Relaxed structures: F-43m AlAs(110) on Fd-3m Gd2Ti2O7(110)

3 cells of AlAs(110) on 1 of Gd2Ti2O7(110), with [1-1-2] along [1-10]; the film is strained by +3.2% and +3.2% in the plane and −1.6% along its normal. The learned potential PET-MAD placed the film on the substrate, for up to three pairs of terminations. DFT then relaxed up to 6 Å on each side of the interface, with the rest of the substrate held and the rest of the film rigid, and the same atoms of each slab alone.

The strained slab of F-43m AlAs(110) alone (27 Al and 27 As atoms), relaxed in r2SCAN+rVV10:
54
Lattice="7.1646 0 0 0 10.1322 0 0 0 30.24" pbc="T T F"
As 5.825 2.838 7.08
As 3.437 6.215 7.079
As 1.049 9.592 7.08
Al 0.787 1.811 7.726
Al 5.563 5.189 7.725
Al 3.175 8.566 7.725
Al 4.727 2.054 9.133
Al 2.339 5.431 9.133
Al 7.115 8.808 9.133
As 2.368 2.92 9.213
As 7.144 6.297 9.212
As 4.756 9.675 9.212
Al 1.126 2.046 11.194
As 5.917 2.902 11.169
Al 5.902 5.424 11.194
As 3.529 6.279 11.169
Al 3.514 8.802 11.194
As 1.141 9.656 11.169
Al 4.714 2.054 13.151
As 2.354 2.917 13.151
Al 2.326 5.431 13.151
As 7.131 6.294 13.151
Al 7.103 8.809 13.151
As 4.742 9.671 13.151
Al 1.132 2.054 15.122
As 5.936 2.917 15.122
Al 5.908 5.431 15.122
As 3.548 6.294 15.122
Al 3.52 8.809 15.122
As 1.16 9.671 15.122
Al 4.714 2.054 17.093
As 2.354 2.917 17.093
Al 2.326 5.431 17.093
As 7.131 6.294 17.093
Al 7.103 8.809 17.093
As 4.742 9.671 17.093
Al 1.123 2.046 19.048
Al 5.9 5.423 19.048
Al 3.512 8.801 19.048
As 5.918 2.902 19.073
As 3.529 6.279 19.073
As 1.141 9.657 19.073
As 2.365 2.926 21.027
As 7.141 6.303 21.027
As 4.753 9.681 21.027
Al 4.722 2.059 21.108
Al 2.333 5.436 21.108
Al 7.11 8.814 21.108
Al 0.785 1.81 22.505
Al 5.561 5.187 22.505
Al 3.173 8.565 22.505
As 5.824 2.841 23.161
As 3.436 6.218 23.161
As 1.048 9.595 23.161
